Relaxed structures from a DFT study of MoO2Cl2 adsorbed on Mo(110), with half a layer of O in threefold hollows (2×1)

They can include metastable forms and reference structures, such as a clean host or a free molecule. Learned potentials proposed many of the starting structures, and made any amorphous part.

A slab (Cl2Mo65O10), relaxed in r2SCAN+rVV10 with the first 32 atoms held:
77
Lattice="10.8912 0 0 -3.6304 10.2683 0 0 0 29" pbc="T T F"
Mo 0.908 1.284 5
Mo 3.63 1.284 5
Mo 6.353 1.284 5
Mo 9.076 1.284 5
Mo 0 3.851 5
Mo 2.723 3.851 5
Mo 5.446 3.851 5
Mo 8.168 3.851 5
Mo -0.908 6.418 5
Mo 1.815 6.418 5
Mo 4.538 6.418 5
Mo 7.261 6.418 5
Mo -1.815 8.985 5
Mo 0.908 8.985 5
Mo 3.63 8.985 5
Mo 6.353 8.985 5
Mo 0 0 7.223
Mo 2.723 0 7.223
Mo 5.446 0 7.223
Mo 8.168 0 7.223
Mo -0.908 2.567 7.223
Mo 1.815 2.567 7.223
Mo 4.538 2.567 7.223
Mo 7.261 2.567 7.223
Mo -1.815 5.134 7.223
Mo 0.908 5.134 7.223
Mo 3.63 5.134 7.223
Mo 6.353 5.134 7.223
Mo -2.723 7.701 7.223
Mo 0 7.701 7.223
Mo 2.723 7.701 7.223
Mo 5.446 7.701 7.223
Mo 3.62 1.308 9.441
Mo 9.057 1.296 9.425
Mo 5.435 3.839 9.436
Mo 2.696 3.855 9.429
Mo 8.162 3.859 9.415
Mo 7.273 6.442 9.429
Mo 0.893 9.008 9.427
Mo 6.343 8.992 9.444
Mo 0.891 1.296 9.485
Mo 6.351 1.294 9.491
Mo -0.026 3.863 9.474
Mo -0.923 6.434 9.496
Mo 1.804 6.429 9.456
Mo 4.511 6.441 9.48
Mo -1.82 9.009 9.479
Mo 3.619 8.998 9.481
Mo 6.321 5.079 11.487
Mo 5.348 0.036 11.637
Mo 10.778 0.061 11.632
Mo 4.434 2.707 11.649
Mo 9.865 2.667 11.613
Mo 3.558 5.133 11.631
Mo -0.067 7.718 11.645
Mo 1.848 2.546 11.698
Mo 7.277 2.541 11.687
Mo 0.904 5.137 11.73
Mo 5.439 7.678 11.675
Mo 2.538 7.784 11.695
Mo 4.54 10.223 11.693
Mo -0.899 10.258 11.681
Mo 8.96 5.159 11.752
Mo 8.008 7.741 11.759
O 1.273 0.916 12.792
O 6.724 0.915 12.801
O 0.433 3.46 12.809
O -0.47 6.145 12.829
O 4.078 8.617 12.826
O -1.376 8.693 12.829
O 5.073 5.955 12.895
O 2.315 6.101 12.855
O 5.965 3.553 12.973
Cl 7.245 7.338 14.238
Cl 8.549 4.306 14.27
Mo 6.271 5.096 14.309
O 5.463 4.825 15.732

A slab (Cl2Mo65O10), relaxed in r2SCAN+rVV10 with the first 32 atoms held:
77
Lattice="10.8912 0 0 -3.6304 10.2683 0 0 0 29" pbc="T T F"
Mo 0.908 1.284 5
Mo 3.63 1.284 5
Mo 6.353 1.284 5
Mo 9.076 1.284 5
Mo 0 3.851 5
Mo 2.723 3.851 5
Mo 5.446 3.851 5
Mo 8.168 3.851 5
Mo -0.908 6.418 5
Mo 1.815 6.418 5
Mo 4.538 6.418 5
Mo 7.261 6.418 5
Mo -1.815 8.985 5
Mo 0.908 8.985 5
Mo 3.63 8.985 5
Mo 6.353 8.985 5
Mo 0 0 7.223
Mo 2.723 0 7.223
Mo 5.446 0 7.223
Mo 8.168 0 7.223
Mo -0.908 2.567 7.223
Mo 1.815 2.567 7.223
Mo 4.538 2.567 7.223
Mo 7.261 2.567 7.223
Mo -1.815 5.134 7.223
Mo 0.908 5.134 7.223
Mo 3.63 5.134 7.223
Mo 6.353 5.134 7.223
Mo -2.723 7.701 7.223
Mo 0 7.701 7.223
Mo 2.723 7.701 7.223
Mo 5.446 7.701 7.223
Mo 3.619 1.298 9.443
Mo 9.055 1.298 9.425
Mo 2.697 3.853 9.422
Mo 8.152 3.865 9.425
Mo 1.804 6.435 9.45
Mo 7.242 6.431 9.426
Mo 0.887 8.999 9.43
Mo 6.336 9.011 9.43
Mo 0.901 1.292 9.486
Mo 6.347 1.292 9.49
Mo -0.015 3.853 9.469
Mo 5.444 3.856 9.482
Mo -0.918 6.424 9.479
Mo 4.534 6.442 9.48
Mo -1.826 8.995 9.483
Mo 3.621 9.002 9.48
Mo 5.343 0.035 11.644
Mo 10.768 0.087 11.641
Mo 9.883 2.666 11.617
Mo 3.551 5.142 11.606
Mo 8.978 5.234 11.624
Mo 8.037 7.782 11.643
Mo 1.817 2.547 11.693
Mo 7.294 2.527 11.697
Mo 4.442 2.685 11.657
Mo 0.898 5.129 11.71
Mo 6.386 5.099 11.688
Mo -0.048 7.714 11.674
Mo 5.439 7.657 11.676
Mo 2.539 7.806 11.684
Mo 4.548 10.211 11.7
Mo -0.9 10.261 11.699
O 1.286 0.925 12.805
O 6.736 0.904 12.799
O 0.415 3.476 12.824
O 5.896 3.476 12.824
O -0.526 6.089 12.81
O -1.461 8.648 12.812
O 4.071 8.608 12.84
O 4.997 6.028 12.906
O 2.404 6.114 12.986
Mo 3.743 5.568 14.469
O 3.577 3.973 14.891
Cl 5.538 6.29 15.702
Cl 2.281 6.714 15.794

A slab (Cl2Mo65O10), relaxed in r2SCAN+rVV10 with the first 32 atoms held:
77
Lattice="10.8912 0 0 -3.6304 10.2683 0 0 0 29" pbc="T T F"
Mo 0.908 1.284 5
Mo 3.63 1.284 5
Mo 6.353 1.284 5
Mo 9.076 1.284 5
Mo 0 3.851 5
Mo 2.723 3.851 5
Mo 5.446 3.851 5
Mo 8.168 3.851 5
Mo -0.908 6.418 5
Mo 1.815 6.418 5
Mo 4.538 6.418 5
Mo 7.261 6.418 5
Mo -1.815 8.985 5
Mo 0.908 8.985 5
Mo 3.63 8.985 5
Mo 6.353 8.985 5
Mo 0 0 7.223
Mo 2.723 0 7.223
Mo 5.446 0 7.223
Mo 8.168 0 7.223
Mo -0.908 2.567 7.223
Mo 1.815 2.567 7.223
Mo 4.538 2.567 7.223
Mo 7.261 2.567 7.223
Mo -1.815 5.134 7.223
Mo 0.908 5.134 7.223
Mo 3.63 5.134 7.223
Mo 6.353 5.134 7.223
Mo -2.723 7.701 7.223
Mo 0 7.701 7.223
Mo 2.723 7.701 7.223
Mo 5.446 7.701 7.223
Mo 3.61 1.297 9.411
Mo 9.064 1.303 9.447
Mo 2.712 3.869 9.404
Mo 1.793 6.427 9.409
Mo 0.89 9.003 9.416
Mo 6.342 8.987 9.441
Mo 0.913 1.31 9.454
Mo 6.342 1.294 9.475
Mo 5.432 3.849 9.458
Mo -0.02 3.864 9.493
Mo 8.143 3.87 9.451
Mo -0.926 6.435 9.507
Mo 4.535 6.418 9.463
Mo 7.275 6.428 9.488
Mo -1.825 9.002 9.503
Mo 3.604 8.987 9.456
Mo 10.814 0.036 11.629
Mo 5.351 0.084 11.626
Mo 4.43 2.666 11.598
Mo 3.527 5.216 11.595
Mo 5.363 7.675 11.636
Mo 2.616 7.822 11.604
Mo 8.153 0.037 11.685
Mo 1.827 2.515 11.65
Mo 7.229 2.564 11.691
Mo 9.851 2.686 11.683
Mo 0.955 5.098 11.666
Mo 6.357 5.147 11.732
Mo 9.031 5.125 11.718
Mo 0.012 7.665 11.671
Mo -0.895 10.215 11.67
Mo 7.966 7.839 11.923
O 1.392 0.927 12.796
O 6.71 0.951 12.815
O 0.451 3.476 12.809
O 5.809 3.462 12.817
O -0.375 6.038 12.817
O 4.863 6.05 12.79
O 4.03 8.646 12.822
O -1.262 8.621 12.88
O 9.561 0.561 13.219
Cl 7.808 5.891 13.689
Mo 6.576 9.172 14.054
O -2.951 9.522 14.924
Cl 5.377 7.767 15.378

A slab (Cl2Mo65O10), relaxed in rev-vdW-DF2 with the first 32 atoms held:
77
Lattice="10.9054 0 0 -3.6351 10.2817 0 0 0 29.0377" pbc="T T F"
Mo 0.909 1.286 5.007
Mo 3.635 1.286 5.007
Mo 6.361 1.286 5.007
Mo 9.088 1.286 5.007
Mo 0 3.856 5.007
Mo 2.727 3.856 5.007
Mo 5.453 3.856 5.007
Mo 8.179 3.856 5.007
Mo -0.909 6.426 5.007
Mo 1.817 6.426 5.007
Mo 4.544 6.426 5.007
Mo 7.27 6.426 5.007
Mo -1.817 8.997 5.007
Mo 0.909 8.997 5.007
Mo 3.635 8.997 5.007
Mo 6.361 8.997 5.007
Mo 0 0 7.232
Mo 2.727 0 7.232
Mo 5.453 0 7.232
Mo 8.179 0 7.232
Mo -0.909 2.57 7.232
Mo 1.817 2.57 7.232
Mo 4.544 2.57 7.232
Mo 7.27 2.57 7.232
Mo -1.817 5.141 7.232
Mo 0.909 5.141 7.232
Mo 3.635 5.141 7.232
Mo 6.361 5.141 7.232
Mo -2.727 7.711 7.232
Mo 0 7.711 7.232
Mo 2.727 7.711 7.232
Mo 5.453 7.711 7.232
Mo 3.615 1.302 9.446
Mo 9.066 1.309 9.446
Mo 8.157 3.867 9.433
Mo 1.796 6.412 9.44
Mo 7.253 6.442 9.431
Mo 0.887 9.021 9.443
Mo 6.345 9.018 9.437
Mo 0.898 1.294 9.496
Mo 6.344 1.3 9.5
Mo -0.014 3.854 9.499
Mo 2.713 3.872 9.469
Mo 5.434 3.873 9.51
Mo -0.919 6.422 9.482
Mo 4.546 6.434 9.492
Mo -1.828 9.002 9.491
Mo 3.641 9.035 9.458
Mo 2.662 7.782 11.515
Mo 8.986 5.253 11.63
Mo 8.077 7.813 11.634
Mo 2.682 0.009 11.692
Mo 5.279 0.074 11.72
Mo 10.759 0.087 11.659
Mo 7.268 2.516 11.708
Mo 1.805 2.557 11.71
Mo 4.431 2.621 11.666
Mo 9.87 2.672 11.655
Mo 0.906 5.136 11.737
Mo 6.378 5.108 11.69
Mo -0.023 7.72 11.71
Mo 5.476 7.672 11.695
Mo 4.518 10.228 11.705
Mo 3.524 5.205 11.772
O 1.267 0.932 12.835
O 0.38 3.476 12.846
O 5.858 3.476 12.828
O -1.438 8.665 12.837
O 6.799 0.916 12.866
O -0.507 6.063 12.852
O 5.059 6.062 12.874
O 4.059 8.537 12.959
O 1.526 8.59 13.013
O 2.468 5.638 13.612
Mo 2.781 7.348 14.122
Cl 4.472 7.313 15.647
Cl 1.188 7.685 15.701

A slab (Cl2Mo65O10), relaxed in vdW-DF2 with the first 32 atoms held:
77
Lattice="11.1831 0 0 -3.7277 10.5435 0 0 0 29.7772" pbc="T T F"
Mo 0.932 1.318 5.134
Mo 3.727 1.318 5.134
Mo 6.523 1.318 5.134
Mo 9.319 1.318 5.134
Mo 0 3.954 5.134
Mo 2.796 3.954 5.134
Mo 5.592 3.954 5.134
Mo 8.387 3.954 5.134
Mo -0.932 6.59 5.134
Mo 1.864 6.59 5.134
Mo 4.66 6.59 5.134
Mo 7.456 6.59 5.134
Mo -1.864 9.226 5.134
Mo 0.932 9.226 5.134
Mo 3.727 9.226 5.134
Mo 6.523 9.226 5.134
Mo 0 0 7.417
Mo 2.796 0 7.417
Mo 5.592 0 7.417
Mo 8.387 0 7.417
Mo -0.932 2.636 7.417
Mo 1.864 2.636 7.417
Mo 4.66 2.636 7.417
Mo 7.456 2.636 7.417
Mo -1.864 5.272 7.417
Mo 0.932 5.272 7.417
Mo 3.727 5.272 7.417
Mo 6.523 5.272 7.417
Mo -2.796 7.907 7.417
Mo 0 7.907 7.417
Mo 2.796 7.907 7.417
Mo 5.592 7.907 7.417
Mo 0.926 1.329 9.737
Mo 3.705 1.334 9.676
Mo 6.517 1.338 9.735
Mo 9.302 1.346 9.68
Mo -0.003 3.965 9.742
Mo 2.786 3.97 9.696
Mo 5.591 3.961 9.745
Mo 8.365 3.974 9.675
Mo -0.941 6.594 9.729
Mo 1.839 6.595 9.675
Mo 4.659 6.599 9.738
Mo 7.437 6.608 9.678
Mo -1.869 9.232 9.731
Mo 0.922 9.244 9.704
Mo 3.721 9.243 9.749
Mo 6.502 9.242 9.678
Mo 9.197 5.375 11.931
Mo 2.7 7.893 11.919
Mo 8.259 8.016 11.936
Mo 2.751 0.002 11.98
Mo 5.369 0.119 11.992
Mo 11.028 0.089 11.959
Mo 1.885 2.619 12.011
Mo 7.482 2.576 12.013
Mo 4.543 2.659 11.962
Mo 10.109 2.734 11.952
Mo 0.946 5.241 12.009
Mo 6.564 5.225 12.011
Mo 3.608 5.405 11.958
Mo 0.003 7.893 12.022
Mo 5.646 7.873 12.014
Mo 4.677 10.504 11.985
O 1.3 0.96 13.134
O 0.393 3.574 13.127
O 5.981 3.557 13.118
O -0.515 6.194 13.144
O 5.116 6.198 13.144
O -1.473 8.87 13.128
O 6.989 0.928 13.16
O 4.201 8.839 13.248
O 1.61 8.967 13.362
Mo 2.975 8.834 14.957
O 2.879 7.275 15.594
Cl 4.825 9.858 15.978
Cl 1.452 10.163 16.124
